Relaxed structures: P42/mnm SnO2(110) on Pn-3m SiC2N4(100)

2 cells of SnO2(110) on 1 of SiC2N4(100), with [1-10] along [010]; the film is strained by +3.6% and −1.2% in the plane and −1.0% along its normal. The learned potential PET-MAD placed the film on the substrate, for up to three pairs of terminations. DFT then relaxed up to 6 Å on each side of the interface, with the rest of the substrate held and the rest of the film rigid, and the same atoms of each slab alone.

The interface (12 C, 24 N, 48 O, 6 Si and 24 Sn atoms), relaxed in r2SCAN+rVV10:
114
Lattice="6.6394 0 0 0 6.6394 0 0 0 51.84" pbc="T T F"
N 6.25 0.354 6.539
C 5.962 1.147 7.35
N 5.722 2.094 8.219
Si 4.474 2.384 9.169
N 3.151 1.415 9.4
C 2.099 1.264 9.992
N 4.364 3.817 10.028
C 5.108 4.778 10.173
N 5.747 5.762 10.357
N 1.057 1.089 10.548
Si 0.055 0.045 11.429
N 5.674 0.966 12.358
N 0.966 5.674 12.358
C 4.98 1.66 13.052
C 1.66 4.98 13.052
N 4.286 2.354 13.746
N 2.354 4.286 13.746
Si 3.32 3.32 14.712
N 2.354 2.354 15.678
N 4.286 4.286 15.678
C 1.66 1.66 16.372
C 4.98 4.98 16.372
N 0.966 0.966 17.066
N 5.674 5.674 17.066
Si 0 0 18.031
N 5.674 0.966 18.997
N 0.966 5.674 18.997
C 4.98 1.66 19.691
C 1.66 4.98 19.691
N 4.286 2.354 20.385
N 2.354 4.286 20.385
Si 3.333 3.331 21.359
N 2.338 2.372 22.305
N 4.333 4.3 22.281
C 1.527 1.854 23.018
C 5.038 4.997 22.954
N 5.719 5.735 23.613
N 0.674 1.346 23.716
N 1.794 5.577 24.383
Si 0.357 6.478 24.41
C 2.317 4.56 24.819
N 2.918 3.586 25.215
O 6.517 0.096 25.97
O 6.428 3.496 26.117
O 4.357 1.739 27.204
O 1.832 1.74 27.309
Sn 6.417 1.852 27.26
Sn 3.098 3.457 27.269
O 4.357 5.192 27.281
Sn 6.409 5.074 27.359
Sn 3.093 0.142 27.493
O 1.821 5.181 27.461
O 6.37 0.17 28.571
O 6.377 3.438 28.679
O 3.135 3.449 29.337
O 3.142 0.16 29.458
Sn 6.418 0.152 30.646
O 1.072 1.8 30.667
Sn 3.107 1.819 30.7
O 5.139 1.802 30.699
Sn 6.421 3.462 30.683
O 1.068 5.133 30.653
Sn 3.104 5.115 30.683
O 5.139 5.13 30.67
O 3.101 0.148 31.951
O 3.101 3.468 31.951
O 6.422 0.147 32.706
O 6.422 3.467 32.706
Sn 3.103 0.149 33.992
O 1.822 1.802 33.992
O 4.382 1.816 33.99
Sn 6.423 1.808 33.992
Sn 3.103 3.468 33.992
O 1.822 5.122 33.992
O 4.382 5.135 33.99
Sn 6.423 5.127 33.992
O 6.42 0.148 35.277
O 6.42 3.468 35.277
O 3.102 0.147 36.032
O 3.102 3.467 36.032
Sn 6.423 0.149 37.317
O 1.063 1.816 37.315
Sn 3.103 1.808 37.317
O 5.142 1.802 37.317
Sn 6.423 3.468 37.317
O 1.063 5.135 37.315
Sn 3.103 5.127 37.317
O 5.142 5.122 37.317
O 3.101 0.148 38.602
O 3.101 3.468 38.602
O 6.422 0.147 39.357
O 6.422 3.467 39.357
O 1.809 1.808 40.629
O 4.392 1.808 40.625
Sn 6.42 1.807 40.587
O 1.809 5.127 40.629
O 4.392 5.128 40.625
Sn 6.42 5.127 40.587
Sn 3.101 0.147 40.675
Sn 3.101 3.467 40.675
O 6.416 0.148 41.887
O 6.416 3.468 41.887
O 3.104 0.145 42.704
O 3.104 3.465 42.704
Sn 6.42 0.149 43.871
Sn 6.42 3.469 43.871
O 1.005 1.81 44.12
Sn 3.1 1.808 44.149
O 5.195 1.809 44.131
O 1.005 5.129 44.12
Sn 3.1 5.128 44.149
O 5.195 5.129 44.131
O 3.093 0.149 45.277
O 3.093 3.469 45.277

The strained slab of P42/mnm SnO2(110) alone (48 O and 24 Sn atoms), relaxed in r2SCAN+rVV10:
72
Lattice="6.6394 0 0 0 6.6394 0 0 0 33.6" pbc="T T F"
O 6.418 0.16 7.18
O 6.417 3.479 7.18
O 1.871 1.82 8.343
O 4.327 1.82 8.347
Sn 6.419 1.819 8.307
O 1.871 5.139 8.343
O 4.327 5.139 8.347
Sn 6.419 5.139 8.307
Sn 3.099 0.16 8.588
Sn 3.099 3.48 8.588
O 6.421 0.159 9.755
O 6.421 3.479 9.755
O 3.099 0.159 10.563
O 3.099 3.479 10.563
Sn 6.421 0.159 11.778
O 1.076 1.819 11.827
O 5.126 1.819 11.827
Sn 6.421 3.479 11.778
O 1.076 5.139 11.827
O 5.126 5.139 11.827
Sn 3.101 1.819 11.867
Sn 3.101 5.139 11.867
O 3.101 0.159 13.097
O 3.101 3.479 13.097
O 6.422 0.159 13.852
O 6.422 3.478 13.852
Sn 3.104 0.16 15.137
O 1.823 1.813 15.138
O 4.383 1.827 15.136
Sn 6.423 1.819 15.138
Sn 3.104 3.479 15.137
O 1.823 5.133 15.138
O 4.383 5.146 15.136
Sn 6.423 5.138 15.138
O 6.421 0.159 16.422
O 6.421 3.479 16.422
O 3.103 0.159 17.177
O 3.103 3.478 17.177
Sn 6.423 0.16 18.463
O 1.063 1.827 18.461
Sn 3.103 1.819 18.463
O 5.143 1.813 18.463
Sn 6.423 3.479 18.463
O 1.063 5.146 18.461
Sn 3.103 5.138 18.463
O 5.143 5.133 18.463
O 3.101 0.159 19.748
O 3.101 3.479 19.748
O 6.422 0.159 20.503
O 6.422 3.478 20.503
Sn 6.42 1.818 21.733
Sn 6.42 5.138 21.733
Sn 3.101 0.159 21.821
O 1.81 1.819 21.775
O 4.392 1.819 21.77
Sn 3.101 3.478 21.821
O 1.81 5.139 21.775
O 4.392 5.139 21.77
O 6.417 0.159 23.032
O 6.417 3.479 23.032
O 3.104 0.157 23.85
O 3.104 3.476 23.85
Sn 6.42 0.161 25.017
Sn 6.42 3.48 25.017
O 1.005 1.821 25.266
Sn 3.101 1.819 25.295
O 5.196 1.82 25.277
O 1.005 5.14 25.266
Sn 3.101 5.139 25.295
O 5.196 5.14 25.277
O 3.093 0.16 26.422
O 3.093 3.48 26.422
